Relaxed structures from a DFT study of the reaction Si-H* + MoO2Cl2 → Si-MoO2Cl* + HCl (ligand exchange on a hydrogen-ended surface) on Si(110), with one H on each top Si atom

They can include metastable forms and reference structures, such as a clean host or a free molecule. Learned potentials proposed many of the starting structures, and made any amorphous part.

A slab (Cl2H24MoO2Si60), relaxed in r2SCAN+rVV10 with the first 24 atoms held:
89
Lattice="11.531 0 0 0 10.8715 0 0 0 27.5" pbc="T T F"
H 0 0.874 6
H 3.844 0.874 6
H 7.687 0.874 6
H 1.922 3.203 6
H 5.766 3.203 6
H 9.609 3.203 6
H 0 6.309 6
H 3.844 6.309 6
H 7.687 6.309 6
H 1.922 8.639 6
H 5.766 8.639 6
H 9.609 8.639 6
Si 0 0 7.214
Si 3.844 0 7.214
Si 7.687 0 7.214
Si 1.922 4.077 7.214
Si 5.766 4.077 7.214
Si 9.609 4.077 7.214
Si 0 5.436 7.214
Si 3.844 5.436 7.214
Si 7.687 5.436 7.214
Si 1.922 9.513 7.214
Si 5.766 9.513 7.214
Si 9.609 9.513 7.214
Si 0 1.359 9.129
Si 3.844 1.359 9.128
Si 7.687 1.359 9.129
Si 1.922 2.717 9.128
Si 5.765 2.717 9.128
Si 9.609 2.718 9.13
Si 0 6.795 9.127
Si 3.844 6.795 9.129
Si 7.687 6.795 9.127
Si 1.921 8.154 9.129
Si 5.766 8.154 9.129
Si 9.609 8.153 9.125
Si 3.844 0.001 11.047
Si 1.922 4.074 11.048
Si 5.765 4.074 11.047
Si 0 5.433 11.044
Si 3.844 5.434 11.047
Si 7.687 5.433 11.044
Si 1.921 9.515 11.047
Si 5.766 9.515 11.048
Si 9.609 9.515 11.039
Si 7.688 0.003 11.051
Si 11.529 0.003 11.051
Si 9.609 4.074 11.051
Si 9.608 8.149 12.949
Si 3.844 1.358 12.968
Si 7.691 1.36 12.975
Si 11.527 1.36 12.975
Si 1.921 2.716 12.969
Si 5.766 2.717 12.969
Si 9.609 2.729 12.983
Si 0.001 6.793 12.96
Si 3.844 6.795 12.965
Si 7.685 6.792 12.961
Si 1.922 8.153 12.963
Si 5.766 8.154 12.966
Si 1.921 4.087 14.876
Si 5.765 4.088 14.876
Si 9.607 4.101 14.899
Si 0.004 5.436 14.877
Si 3.843 5.428 14.877
Si 7.681 5.439 14.88
Si 1.925 9.516 14.876
Si 5.765 9.514 14.882
Si 9.608 9.513 14.856
Si -0.001 10.854 14.882
Si 3.845 10.86 14.877
Si 7.687 10.855 14.882
H 9.606 8.611 16.046
H 11.521 0.847 16.102
H 3.842 0.861 16.092
H 7.699 0.851 16.1
H 1.918 3.217 16.091
H 5.766 3.216 16.091
H 9.609 3.218 16.103
H 0.037 6.332 16.073
H 3.842 6.302 16.09
H 7.648 6.337 16.074
H 1.931 8.639 16.087
H 5.763 8.639 16.094
O 9.577 5.754 17.973
O 8.105 7.986 18.294
Cl 11.301 8.406 18.618
Mo 9.445 7.163 18.875
Cl 9.117 6.636 21.036

A slab (Cl2H24MoO2Si60), relaxed in r2SCAN+rVV10 with the first 24 atoms held:
89
Lattice="11.531 0 0 0 10.8715 0 0 0 27.5" pbc="T T F"
H 0 0.874 6
H 3.844 0.874 6
H 7.687 0.874 6
H 1.922 3.203 6
H 5.766 3.203 6
H 9.609 3.203 6
H 0 6.309 6
H 3.844 6.309 6
H 7.687 6.309 6
H 1.922 8.639 6
H 5.766 8.639 6
H 9.609 8.639 6
Si 0 0 7.214
Si 3.844 0 7.214
Si 7.687 0 7.214
Si 1.922 4.077 7.214
Si 5.766 4.077 7.214
Si 9.609 4.077 7.214
Si 0 5.436 7.214
Si 3.844 5.436 7.214
Si 7.687 5.436 7.214
Si 1.922 9.513 7.214
Si 5.766 9.513 7.214
Si 9.609 9.513 7.214
Si -0.001 1.361 9.126
Si 3.843 1.36 9.128
Si 7.687 1.359 9.13
Si 1.922 2.718 9.128
Si 5.765 2.718 9.129
Si 9.608 2.718 9.13
Si -0.001 6.794 9.128
Si 3.844 6.794 9.129
Si 7.687 6.795 9.127
Si 1.922 8.153 9.129
Si 5.765 8.154 9.127
Si 9.608 8.153 9.127
Si 3.843 0.001 11.047
Si 11.53 0.001 11.043
Si 1.922 4.077 11.047
Si 3.844 5.435 11.048
Si 7.687 5.436 11.046
Si 11.529 5.434 11.047
Si 1.921 9.514 11.047
Si 5.765 9.515 11.045
Si 9.608 9.515 11.043
Si 7.687 0.002 11.052
Si 5.766 4.074 11.05
Si 9.606 4.074 11.053
Si 7.687 1.349 12.983
Si 3.843 1.357 12.968
Si 11.529 1.361 12.959
Si 1.922 2.717 12.965
Si 5.766 2.713 12.971
Si 9.605 2.719 12.978
Si 0 6.796 12.963
Si 3.843 6.796 12.967
Si 7.684 6.799 12.962
Si 1.921 8.155 12.968
Si 5.763 8.158 12.963
Si 9.609 8.155 12.96
Si 0.007 0 14.871
Si 1.919 4.085 14.875
Si 5.762 4.085 14.877
Si 9.605 4.097 14.887
Si 0.002 5.432 14.874
Si 3.841 5.428 14.877
Si 7.678 5.435 14.873
Si 1.922 9.521 14.881
Si 5.759 9.508 14.885
Si 9.617 9.527 14.869
Si 3.845 10.862 14.88
Si 7.682 10.85 14.903
H 0.016 0.896 16.066
H 3.845 0.865 16.092
H 7.687 0.86 16.11
H 1.916 3.214 16.09
H 5.767 3.216 16.093
H 9.604 3.231 16.106
H 0.018 6.316 16.08
H 3.838 6.299 16.092
H 7.662 6.319 16.078
H 5.732 8.613 16.079
H 9.649 8.618 16.061
H 1.914 8.652 16.097
O 7.609 9.254 17.989
Cl 9.562 6.697 18.474
Cl 10.607 10.307 18.613
Mo 8.944 8.818 18.91
O 8.454 8.898 20.509

A slab (Cl2H24MoO2Si60), relaxed in r2SCAN+rVV10 with the first 24 atoms held:
89
Lattice="11.531 0 0 0 10.8715 0 0 0 27.5" pbc="T T F"
H 0 0.874 6
H 3.844 0.874 6
H 7.687 0.874 6
H 1.922 3.203 6
H 5.766 3.203 6
H 9.609 3.203 6
H 0 6.309 6
H 3.844 6.309 6
H 7.687 6.309 6
H 1.922 8.639 6
H 5.766 8.639 6
H 9.609 8.639 6
Si 0 0 7.214
Si 3.844 0 7.214
Si 7.687 0 7.214
Si 1.922 4.077 7.214
Si 5.766 4.077 7.214
Si 9.609 4.077 7.214
Si 0 5.436 7.214
Si 3.844 5.436 7.214
Si 7.687 5.436 7.214
Si 1.922 9.513 7.214
Si 5.766 9.513 7.214
Si 9.609 9.513 7.214
Si 0 1.36 9.128
Si 3.844 1.359 9.128
Si 7.687 1.36 9.129
Si 1.922 2.718 9.128
Si 5.765 2.718 9.128
Si 9.609 2.718 9.129
Si 0 6.794 9.129
Si 3.843 6.794 9.129
Si 7.687 6.794 9.129
Si 1.922 8.153 9.128
Si 5.765 8.153 9.128
Si 9.609 8.152 9.125
Si 0 0.001 11.048
Si 3.844 0.001 11.049
Si 7.687 0.001 11.048
Si 1.921 4.075 11.049
Si 5.765 4.075 11.049
Si 0 5.434 11.048
Si 3.843 5.434 11.049
Si 7.687 5.434 11.048
Si 1.922 9.514 11.047
Si 5.765 9.514 11.046
Si 9.609 9.515 11.038
Si 9.609 4.074 11.05
Si 0 1.355 12.973
Si 3.844 1.361 12.97
Si 7.687 1.355 12.973
Si 1.92 2.719 12.972
Si 5.767 2.718 12.971
Si 9.609 2.716 12.973
Si 0 6.795 12.966
Si 3.843 6.795 12.968
Si 7.687 6.795 12.966
Si 1.922 8.154 12.965
Si 5.765 8.154 12.965
Si 9.609 8.153 12.951
Si 1.92 4.089 14.882
Si 5.767 4.088 14.881
Si 9.609 4.088 14.882
Si 3.844 5.429 14.881
Si 7.688 5.433 14.881
Si 11.53 5.433 14.881
Si 1.925 9.518 14.879
Si 5.762 9.517 14.879
Si 9.609 9.511 14.862
Si 3.843 10.864 14.879
Si 7.688 10.854 14.885
Si 11.529 10.855 14.884
H 9.61 8.601 16.046
H 3.843 0.865 16.094
H 7.697 0.858 16.097
H 11.521 0.859 16.096
H 1.919 3.215 16.095
H 5.768 3.215 16.095
H 9.609 3.216 16.097
H 3.844 6.304 16.093
H 7.688 6.31 16.092
H 11.529 6.311 16.092
H 1.938 8.635 16.085
H 5.749 8.633 16.084
Cl 7.739 9.128 18.461
Cl 11.473 9.141 18.47
Mo 9.603 8.91 19.705
O 9.606 7.409 20.448
O 9.596 10.057 20.925

A slab (Cl2H24MoO2Si60), relaxed in r2SCAN+rVV10 with the first 24 atoms held:
89
Lattice="11.531 0 0 0 10.8715 0 0 0 27.5" pbc="T T F"
H 0 0.874 6
H 3.844 0.874 6
H 7.687 0.874 6
H 1.922 3.203 6
H 5.766 3.203 6
H 9.609 3.203 6
H 0 6.31 6
H 3.844 6.31 6
H 7.687 6.31 6
H 1.922 8.639 6
H 5.766 8.639 6
H 9.609 8.639 6
Si 0 0 7.214
Si 3.844 0 7.214
Si 7.687 0 7.214
Si 1.922 4.077 7.214
Si 5.766 4.077 7.214
Si 9.609 4.077 7.214
Si 0 5.436 7.214
Si 3.844 5.436 7.214
Si 7.687 5.436 7.214
Si 1.922 9.513 7.214
Si 5.766 9.513 7.214
Si 9.609 9.513 7.214
Si 0 1.359 9.128
Si 3.844 1.36 9.128
Si 7.687 1.36 9.128
Si 1.921 2.718 9.129
Si 5.766 2.718 9.129
Si 9.609 2.718 9.129
Si 0 6.795 9.129
Si 3.844 6.795 9.129
Si 7.688 6.795 9.129
Si 1.922 8.153 9.127
Si 5.766 8.153 9.128
Si 9.609 8.153 9.128
Si 0 0.001 11.048
Si 3.844 0.001 11.047
Si 7.687 0 11.047
Si 1.92 4.077 11.048
Si 5.767 4.077 11.048
Si 3.843 5.434 11.047
Si 7.689 5.436 11.049
Si 11.529 5.436 11.049
Si 1.922 9.513 11.045
Si 5.765 9.513 11.045
Si 9.609 9.514 11.046
Si 9.609 4.074 11.051
Si 0.001 1.356 12.97
Si 3.843 1.362 12.966
Si 7.685 1.356 12.97
Si 1.921 2.72 12.969
Si 5.766 2.72 12.969
Si 9.609 2.715 12.972
Si -0.001 6.796 12.968
Si 3.843 6.793 12.965
Si 7.688 6.796 12.968
Si 1.922 8.152 12.962
Si 5.764 8.153 12.962
Si 9.609 8.157 12.967
Si 1.921 4.087 14.88
Si 5.766 4.087 14.88
Si 9.609 4.082 14.883
Si 3.843 5.429 14.878
Si 7.689 5.428 14.879
Si 11.529 5.428 14.879
Si 1.927 9.516 14.872
Si 5.76 9.516 14.872
Si 9.609 9.537 14.872
Si 0.01 10.865 14.887
Si 3.844 10.864 14.874
Si 7.677 10.865 14.886
H 0.024 0.874 16.092
H 3.843 0.862 16.09
H 7.662 0.875 16.092
H 1.921 3.213 16.093
H 5.765 3.213 16.093
H 9.609 3.208 16.096
H 3.843 6.304 16.091
H 7.69 6.306 16.09
H 11.527 6.306 16.09
H 1.942 8.635 16.079
H 5.745 8.635 16.079
H 9.609 8.634 16.069
O 9.603 0.083 17.993
Cl 7.725 8.367 18.506
Cl 11.499 8.38 18.504
Mo 9.608 9.538 18.895
O 9.608 10.004 20.503

A slab (ClH23MoO2Si60), relaxed in r2SCAN+rVV10 with the first 24 atoms held:
87
Lattice="11.531 0 0 0 10.8715 0 0 0 27.5" pbc="T T F"
H 0 0.874 6
H 3.844 0.874 6
H 7.687 0.874 6
H 1.922 3.203 6
H 5.766 3.203 6
H 9.609 3.203 6
H 0 6.309 6
H 3.844 6.309 6
H 7.687 6.309 6
H 1.922 8.639 6
H 5.766 8.639 6
H 9.609 8.639 6
Si 0 0 7.214
Si 3.844 0 7.214
Si 7.687 0 7.214
Si 1.922 4.077 7.214
Si 5.766 4.077 7.214
Si 9.609 4.077 7.214
Si 0 5.436 7.214
Si 3.844 5.436 7.214
Si 7.687 5.436 7.214
Si 1.922 9.513 7.214
Si 5.766 9.513 7.214
Si 9.609 9.513 7.214
Si 3.844 1.359 9.128
Si 7.689 1.357 9.128
Si 11.529 1.358 9.126
Si 1.921 2.717 9.128
Si 5.767 2.718 9.129
Si 9.609 2.719 9.129
Si -0.001 6.796 9.128
Si 3.843 6.798 9.125
Si 7.688 6.795 9.129
Si 1.921 8.153 9.127
Si 5.767 8.153 9.126
Si 9.609 8.155 9.136
Si 1.922 4.084 11.042
Si 5.763 4.085 11.043
Si 9.609 4.082 11.046
Si 3.842 5.443 11.044
Si 11.529 5.442 11.049
Si 1.923 9.507 11.048
Si 5.766 9.507 11.046
Si 0.001 10.865 11.041
Si 3.845 10.865 11.043
Si 7.686 10.867 11.047
Si 7.689 5.442 11.051
Si 9.609 9.507 11.069
Si 0.003 1.372 12.939
Si 7.68 1.378 12.946
Si 3.845 1.354 12.957
Si 1.931 2.718 12.954
Si 5.755 2.726 12.959
Si 9.609 2.723 12.963
Si 0.009 6.781 12.985
Si 3.843 6.791 12.972
Si 7.678 6.784 12.988
Si 9.61 8.131 12.996
Si 1.922 8.151 12.972
Si 5.763 8.153 12.97
Si 0.019 0.022 14.856
Si 7.663 0.02 14.857
Si 1.932 4.065 14.873
Si 5.762 4.074 14.88
Si 9.613 4.071 14.884
Si 0.012 5.401 14.887
Si 3.844 5.42 14.881
Si 7.688 5.407 14.893
Si 1.922 9.522 14.879
Si 5.759 9.519 14.879
Si 9.605 9.564 14.875
Si 3.842 10.868 14.873
H 0.027 0.909 16.056
H 3.842 0.873 16.083
H 7.664 0.889 16.073
H 1.939 3.182 16.078
H 5.753 3.187 16.083
H 9.611 3.181 16.086
H 0.036 6.267 16.098
H 3.837 6.294 16.093
H 7.681 6.276 16.104
H 5.759 8.648 16.089
H 1.904 8.659 16.098
Mo 9.528 9.022 17.359
O 8.014 8.324 17.607
O 10.726 7.878 17.667
Cl 9.813 0.068 18.527

A slab (ClH23MoO2Si60), relaxed in r2SCAN+rVV10 with the first 24 atoms held:
87
Lattice="11.531 0 0 0 10.8715 0 0 0 27.5" pbc="T T F"
H 0 0.874 6
H 3.844 0.874 6
H 7.687 0.874 6
H 1.922 3.203 6
H 5.766 3.203 6
H 9.609 3.203 6
H 0 6.309 6
H 3.844 6.309 6
H 7.687 6.309 6
H 1.922 8.639 6
H 5.766 8.639 6
H 9.609 8.639 6
Si 0 0 7.214
Si 3.844 0 7.214
Si 7.687 0 7.214
Si 1.922 4.077 7.214
Si 5.766 4.077 7.214
Si 9.609 4.077 7.214
Si 0 5.436 7.214
Si 3.844 5.436 7.214
Si 7.687 5.436 7.214
Si 1.922 9.513 7.214
Si 5.766 9.513 7.214
Si 9.609 9.513 7.214
Si 3.843 1.359 9.127
Si 7.69 1.358 9.127
Si 11.529 1.358 9.129
Si 1.92 2.718 9.129
Si 5.766 2.716 9.126
Si 9.609 2.72 9.131
Si -0.001 6.795 9.128
Si 3.844 6.798 9.127
Si 7.688 6.796 9.127
Si 1.92 8.152 9.126
Si 5.767 8.154 9.128
Si 9.61 8.154 9.135
Si 1.925 4.085 11.043
Si 5.766 4.078 11.042
Si 3.846 5.442 11.046
Si 7.687 5.439 11.044
Si 11.53 5.44 11.049
Si 1.917 9.509 11.044
Si 5.765 9.512 11.049
Si 3.839 10.864 11.04
Si 7.69 10.867 11.043
Si 11.529 0.001 11.051
Si 9.608 4.081 11.051
Si 9.61 9.506 11.067
Si 7.696 1.365 12.949
Si 5.757 2.702 12.948
Si 3.84 1.348 12.955
Si 0.003 1.381 12.955
Si 1.931 2.724 12.958
Si 9.61 2.738 12.982
Si 0.009 6.787 12.98
Si 3.842 6.795 12.971
Si 7.674 6.783 12.975
Si 9.606 8.13 12.992
Si 1.922 8.158 12.968
Si 5.764 8.156 12.972
Si 0.016 0.019 14.862
Si 7.685 0.01 14.87
Si 1.921 4.076 14.876
Si 5.745 4.052 14.858
Si 9.598 4.103 14.906
Si 0.006 5.424 14.893
Si 3.841 5.417 14.875
Si 7.647 5.406 14.876
Si 1.925 9.522 14.88
Si 5.77 9.527 14.884
Si 9.63 9.537 14.886
Si 3.844 10.868 14.876
H 3.844 0.878 16.083
H 7.699 0.902 16.065
H 11.526 0.884 16.081
H 1.929 3.193 16.082
H 5.744 3.179 16.071
H 9.6 3.214 16.107
H 0.059 6.307 16.095
H 3.86 6.283 16.093
H 7.544 6.277 16.076
H 1.932 8.645 16.085
H 5.785 8.658 16.1
Mo 9.713 8.755 17.33
O 9.299 7.125 17.408
O 11.349 8.911 17.705
Cl 8.38 10.062 18.604

A slab (ClH23MoO2Si60), relaxed in r2SCAN+rVV10 with the first 24 atoms held:
87
Lattice="11.531 0 0 0 10.8715 0 0 0 27.5" pbc="T T F"
H 0 0.874 6
H 3.844 0.874 6
H 7.687 0.874 6
H 1.922 3.203 6
H 5.766 3.203 6
H 9.609 3.203 6
H 0 6.309 6
H 3.844 6.309 6
H 7.687 6.309 6
H 1.922 8.639 6
H 5.766 8.639 6
H 9.609 8.639 6
Si 0 0 7.214
Si 3.844 0 7.214
Si 7.687 0 7.214
Si 1.922 4.077 7.214
Si 5.766 4.077 7.214
Si 9.609 4.077 7.214
Si 0 5.436 7.214
Si 3.844 5.436 7.214
Si 7.687 5.436 7.214
Si 1.922 9.513 7.214
Si 5.766 9.513 7.214
Si 9.609 9.513 7.214
Si 3.844 1.359 9.126
Si 7.689 1.358 9.129
Si 11.528 1.356 9.13
Si 1.92 2.715 9.126
Si 5.766 2.716 9.128
Si 9.609 2.717 9.13
Si -0.001 6.799 9.122
Si 3.843 6.796 9.128
Si 7.688 6.796 9.126
Si 1.922 8.156 9.129
Si 5.767 8.153 9.126
Si 9.608 8.157 9.139
Si 3.847 -0.001 11.042
Si 1.92 4.075 11.043
Si 5.762 4.077 11.046
Si 3.841 5.436 11.046
Si 7.686 5.432 11.039
Si 11.53 5.435 11.032
Si 1.923 9.516 11.049
Si 5.768 9.514 11.041
Si 7.689 0.004 11.052
Si 11.528 0 11.052
Si 9.609 4.077 11.051
Si 9.608 9.512 11.074
Si 0.009 6.789 12.949
Si 3.848 1.355 12.96
Si 7.69 1.37 12.967
Si 11.526 1.359 12.97
Si 1.926 2.706 12.956
Si 5.765 2.723 12.97
Si 9.612 2.733 12.984
Si 3.842 6.795 12.966
Si 7.672 6.786 12.958
Si 9.601 8.126 12.995
Si 1.922 8.159 12.969
Si 5.759 8.158 12.959
Si 0.039 5.422 14.847
Si 1.942 4.066 14.863
Si 5.768 4.086 14.885
Si 9.623 4.112 14.9
Si 3.848 5.428 14.878
Si 7.685 5.435 14.873
Si 1.914 9.524 14.883
Si 5.756 9.517 14.873
Si 9.599 9.495 14.923
Si 3.839 10.867 14.874
Si 7.679 10.865 14.871
Si 11.516 10.858 14.881
H 0.123 6.337 16.019
H 3.845 0.872 16.083
H 7.695 0.862 16.085
H 11.494 0.854 16.096
H 1.926 3.201 16.081
H 5.77 3.211 16.097
H 9.624 3.24 16.113
H 3.831 6.298 16.092
H 7.659 6.352 16.059
H 5.728 8.63 16.07
H 1.912 8.651 16.097
Mo 9.344 8.69 17.386
O 7.723 9.02 17.697
O 10.272 9.896 18.099
Cl 9.912 6.644 18.166

A slab (ClH23MoO2Si60), relaxed in r2SCAN+rVV10 with the first 24 atoms held:
87
Lattice="11.531 0 0 0 10.8715 0 0 0 27.5" pbc="T T F"
H 0 0.874 6
H 3.844 0.874 6
H 7.687 0.874 6
H 1.922 3.203 6
H 5.766 3.203 6
H 9.609 3.203 6
H 0 6.31 6
H 3.844 6.31 6
H 7.687 6.31 6
H 1.922 8.639 6
H 5.766 8.639 6
H 9.609 8.639 6
Si 0 0 7.214
Si 3.844 0 7.214
Si 7.687 0 7.214
Si 1.922 4.077 7.214
Si 5.766 4.077 7.214
Si 9.609 4.077 7.214
Si 0 5.436 7.214
Si 3.844 5.436 7.214
Si 7.687 5.436 7.214
Si 1.922 9.513 7.214
Si 5.766 9.513 7.214
Si 9.609 9.513 7.214
Si 3.844 1.359 9.129
Si 7.689 1.358 9.127
Si 11.529 1.358 9.128
Si 1.921 2.718 9.129
Si 5.767 2.718 9.129
Si 9.609 2.719 9.129
Si -0.001 6.796 9.129
Si 3.844 6.798 9.125
Si 7.688 6.796 9.129
Si 1.921 8.153 9.126
Si 5.766 8.153 9.127
Si 9.609 8.154 9.136
Si 1.923 4.085 11.043
Si 5.764 4.085 11.042
Si 9.609 4.082 11.045
Si 3.844 5.443 11.045
Si 1.922 9.506 11.047
Si 5.765 9.507 11.048
Si 0.001 10.866 11.045
Si 3.843 10.865 11.043
Si 7.686 10.865 11.043
Si 7.689 5.442 11.05
Si 11.529 5.442 11.051
Si 9.609 9.507 11.069
Si 0.007 1.377 12.942
Si 7.682 1.375 12.939
Si 3.843 1.353 12.957
Si 1.933 2.724 12.957
Si 5.755 2.721 12.955
Si 9.609 2.723 12.962
Si 0.008 6.783 12.988
Si 3.844 6.791 12.972
Si 7.678 6.782 12.988
Si 9.609 8.132 12.997
Si 1.923 8.152 12.971
Si 5.764 8.152 12.972
Si 0.024 0.023 14.856
Si 7.664 0.024 14.855
Si 1.928 4.071 14.878
Si 5.757 4.067 14.875
Si 9.607 4.069 14.884
Si 0.003 5.403 14.892
Si 3.843 5.42 14.882
Si 7.679 5.402 14.89
Si 1.926 9.52 14.879
Si 5.764 9.521 14.88
Si 9.61 9.569 14.873
Si 3.844 10.868 14.874
H 0.028 0.899 16.066
H 3.843 0.874 16.083
H 7.658 0.907 16.059
H 1.938 3.185 16.081
H 5.748 3.182 16.079
H 9.608 3.178 16.084
H 0.014 6.269 16.104
H 3.846 6.294 16.094
H 7.663 6.266 16.102
H 1.917 8.653 16.094
H 5.779 8.656 16.097
Mo 9.64 9.037 17.357
O 11.069 8.185 17.626
O 8.323 8.027 17.654
Cl 9.542 0.11 18.513

A slab (ClH23MoO2Si60), relaxed in r2SCAN+rVV10 with the first 24 atoms held:
87
Lattice="11.531 0 0 0 10.8715 0 0 0 27.5" pbc="T T F"
H 0 0.874 6
H 3.844 0.874 6
H 7.687 0.874 6
H 1.922 3.203 6
H 5.766 3.203 6
H 9.609 3.203 6
H 0 6.309 6
H 3.844 6.309 6
H 7.687 6.309 6
H 1.922 8.639 6
H 5.766 8.639 6
H 9.609 8.639 6
Si 0 0 7.214
Si 3.844 0 7.214
Si 7.687 0 7.214
Si 1.922 4.077 7.214
Si 5.766 4.077 7.214
Si 9.609 4.077 7.214
Si 0 5.436 7.214
Si 3.844 5.436 7.214
Si 7.687 5.436 7.214
Si 1.922 9.513 7.214
Si 5.766 9.513 7.214
Si 9.609 9.513 7.214
Si 3.844 1.359 9.127
Si 7.69 1.358 9.128
Si 11.529 1.358 9.128
Si 1.921 2.717 9.127
Si 5.767 2.718 9.128
Si 9.609 2.72 9.132
Si 0 6.796 9.126
Si 3.843 6.797 9.127
Si 7.688 6.795 9.128
Si 1.92 8.154 9.128
Si 5.767 8.153 9.127
Si 9.608 8.154 9.135
Si 7.691 0.001 11.05
Si 1.922 4.077 11.043
Si 5.763 4.083 11.042
Si 0 5.439 11.044
Si 3.842 5.441 11.047
Si 7.688 5.44 11.048
Si 1.921 9.512 11.047
Si 5.77 9.51 11.046
Si 3.846 10.863 11.038
Si 11.527 10.868 11.045
Si 9.61 4.081 11.052
Si 9.608 9.506 11.066
Si 3.846 1.345 12.954
Si 7.686 1.381 12.953
Si 11.52 1.366 12.954
Si 1.929 2.702 12.951
Si 5.755 2.718 12.952
Si 9.608 2.744 12.987
Si 0.014 6.784 12.973
Si 3.846 6.795 12.972
Si 7.678 6.787 12.978
Si 9.613 8.129 12.991
Si 1.924 8.157 12.969
Si 5.766 8.16 12.971
Si 0.007 0.008 14.874
Si 7.678 0.023 14.863
Si 1.938 4.054 14.86
Si 5.76 4.067 14.867
Si 9.615 4.113 14.913
Si 0.038 5.413 14.877
Si 3.845 5.415 14.874
Si 7.666 5.422 14.889
Si 1.923 9.524 14.882
Si 5.771 9.525 14.884
Si 9.591 9.534 14.885
Si 3.847 10.867 14.877
H 3.843 0.879 16.082
H 7.704 0.889 16.079
H 11.52 0.895 16.073
H 1.939 3.182 16.074
H 5.755 3.187 16.075
H 9.615 3.224 16.113
H 0.151 6.291 16.073
H 3.835 6.279 16.093
H 7.58 6.303 16.088
H 1.914 8.652 16.096
H 5.776 8.653 16.095
O 9.743 7.028 17.329
Mo 9.581 8.704 17.318
O 8.02 9.094 17.815
Cl 11.187 9.738 18.528
